Relaxed structures: Mo3GaSe3

In Mo3GaSe3, one Ga atom in 4 was replaced by Al, Zn or Pb. All runs used one cell of 28 atoms, in which the atoms and the lattice relaxed.

Mo3GaSe3 (P63/m), relaxed in r2SCAN:
{"group": "P6_3/m", "cell": {"a": 8.778, "c": 4.497}, "sites": [["Ga", "2c", "1/3", "2/3", 0.25], ["Mo", "6h", 0.0411, 0.1904, 0.25], ["Se", "6h", 0.0839, 0.3797, 0.75]]}

Mo3GaSe3 (P63/m), relaxed in PBEsol:
{"group": "P6_3/m", "cell": {"a": 8.435, "c": 4.486}, "sites": [["Ga", "2c", "1/3", "2/3", 0.25], ["Mo", "6h", 0.0436, 0.1992, 0.25], ["Se", "6h", 0.0868, 0.3907, 0.75]]}

Mo3GaSe3 (P63/m), relaxed in r2SCAN+rVV10:
{"group": "P6_3/m", "cell": {"a": 8.624, "c": 4.491}, "sites": [["Ga", "2c", "1/3", "2/3", 0.25], ["Mo", "6h", 0.0421, 0.8482, 0.25], ["Se", "6h", 0.0855, 0.6999, 0.75]]}

Al substituting for Ga in Mo3GaSe3 (P63/m), 1 in 4, relaxed in r2SCAN:
{"group": "P-6", "cell": {"a": 8.764, "c": 8.997}, "sites": [["Al", "1a", 0, 0, 0], ["Ga", "1b", 0, 0, 0.5], ["Ga", "2h", "1/3", "2/3", 0.2512], ["Mo", "3j", 0.4757, 0.1841, 0], ["Mo", "3k", 0.4758, 0.184, 0.5], ["Mo", "6l", 0.5174, 0.375, 0.25], ["Se", "3j", 0.0471, 0.629, 0], ["Se", "3k", 0.0472, 0.6289, 0.5], ["Se", "6l", 0.2857, 0.0381, 0.2499]]}

Al substituting for Ga in Mo3GaSe3 (P63/m), 1 in 4, relaxed in PBEsol:
{"group": "P-6", "cell": {"a": 8.388, "c": 8.984}, "sites": [["Al", "1a", 0, 0, 0], ["Ga", "1b", 0, 0, 0.5], ["Ga", "2h", "1/3", "2/3", 0.2505], ["Mo", "3j", 0.4659, 0.1771, 0], ["Mo", "3k", 0.4662, 0.1771, 0.5], ["Mo", "6l", 0.5105, 0.3779, 0.25], ["Se", "3j", 0.0592, 0.6389, 0], ["Se", "3k", 0.0593, 0.6382, 0.5], ["Se", "6l", 0.2733, 0.0291, 0.2499]]}

Al substituting for Ga in Mo3GaSe3 (P63/m), 1 in 4, relaxed in r2SCAN+rVV10:
{"group": "P-6", "cell": {"a": 8.609, "c": 8.987}, "sites": [["Al", "1a", 0, 0, 0], ["Ga", "1b", 0, 0, 0.5], ["Ga", "2h", "1/3", "2/3", 0.2512], ["Mo", "3j", 0.4722, 0.1815, 0], ["Mo", "3k", 0.4724, 0.1814, 0.5], ["Mo", "6l", 0.5148, 0.3759, 0.25], ["Se", "3j", 0.0529, 0.6334, 0], ["Se", "3k", 0.053, 0.6335, 0.5], ["Se", "6l", 0.2799, 0.0336, 0.25]]}

Zn substituting for Ga in Mo3GaSe3 (P63/m), 1 in 4, relaxed in r2SCAN:
{"group": "P-6", "cell": {"a": 8.788, "c": 9.016}, "sites": [["Ga", "1b", 0, 0, 0.5], ["Ga", "2h", "1/3", "2/3", 0.2442], ["Mo", "3j", 0.4754, 0.1859, 0], ["Mo", "3k", 0.4766, 0.1844, 0.5], ["Mo", "6l", 0.5187, 0.3756, 0.2503], ["Se", "3j", 0.0457, 0.6244, 0], ["Se", "3k", 0.0457, 0.6282, 0.5], ["Se", "6l", 0.2882, 0.0405, 0.2518], ["Zn", "1a", 0, 0, 0]]}

Zn substituting for Ga in Mo3GaSe3 (P63/m), 1 in 4, relaxed in PBEsol:
{"group": "P-6", "cell": {"a": 8.413, "c": 8.996}, "sites": [["Ga", "1b", 0, 0, 0.5], ["Ga", "2h", "1/3", "2/3", 0.2482], ["Mo", "3j", 0.4652, 0.1796, 0], ["Mo", "3k", 0.4666, 0.1784, 0.5], ["Mo", "6l", 0.5127, 0.3795, 0.2501], ["Se", "3j", 0.0583, 0.6327, 0], ["Se", "3k", 0.0585, 0.6355, 0.5], ["Se", "6l", 0.2747, 0.0332, 0.2515], ["Zn", "1a", 0, 0, 0]]}

Zn substituting for Ga in Mo3GaSe3 (P63/m), 1 in 4, relaxed in r2SCAN+rVV10:
{"group": "P-6", "cell": {"a": 8.601, "c": 9.009}, "sites": [["Ga", "1b", 0, 0, 0.5], ["Ga", "2h", "1/3", "2/3", 0.2463], ["Mo", "3j", 0.471, 0.1829, 0], ["Mo", "3k", 0.4722, 0.1816, 0.5], ["Mo", "6l", 0.5159, 0.377, 0.2502], ["Se", "3j", 0.0528, 0.6299, 0], ["Se", "3k", 0.0531, 0.633, 0.5], ["Se", "6l", 0.2805, 0.0358, 0.2516], ["Zn", "1a", 0, 0, 0]]}

Pb substituting for Ga in Mo3GaSe3 (P63/m), 1 in 4, relaxed in r2SCAN:
{"group": "P-6", "cell": {"a": 8.781, "c": 8.983}, "sites": [["Ga", "1b", 0, 0, 0.5], ["Ga", "2h", "1/3", "2/3", 0.2647], ["Mo", "3j", 0.4776, 0.1815, 0], ["Mo", "3k", 0.4766, 0.1831, 0.5], ["Mo", "6l", 0.515, 0.3714, 0.2496], ["Pb", "1a", 0, 0, 0], ["Se", "3j", 0.0447, 0.6371, 0], ["Se", "3k", 0.0463, 0.6308, 0.5], ["Se", "6l", 0.2872, 0.0334, 0.2495]]}

Pb substituting for Ga in Mo3GaSe3 (P63/m), 1 in 4, relaxed in PBEsol:
{"group": "P-6", "cell": {"a": 8.463, "c": 8.969}, "sites": [["Ga", "1b", 0, 0, 0.5], ["Ga", "2h", "1/3", "2/3", 0.2582], ["Mo", "3j", 0.4689, 0.1759, 0], ["Mo", "3k", 0.4686, 0.1773, 0.5], ["Mo", "6l", 0.5092, 0.3735, 0.2499], ["Pb", "1a", 0, 0, 0], ["Se", "3j", 0.0556, 0.6416, 0], ["Se", "3k", 0.0557, 0.6387, 0.5], ["Se", "6l", 0.2782, 0.0244, 0.2512]]}

Pb substituting for Ga in Mo3GaSe3 (P63/m), 1 in 4, relaxed in r2SCAN+rVV10:
{"group": "P-6", "cell": {"a": 8.65, "c": 8.973}, "sites": [["Ga", "1b", 0, 0, 0.5], ["Ga", "2h", "1/3", "2/3", 0.2612], ["Mo", "3j", 0.4746, 0.1796, 0], ["Mo", "3k", 0.4736, 0.1811, 0.5], ["Mo", "6l", 0.513, 0.3725, 0.2497], ["Pb", "1a", 0, 0, 0], ["Se", "3j", 0.0504, 0.6396, 0], ["Se", "3k", 0.0513, 0.6344, 0.5], ["Se", "6l", 0.2824, 0.0298, 0.2498]]}
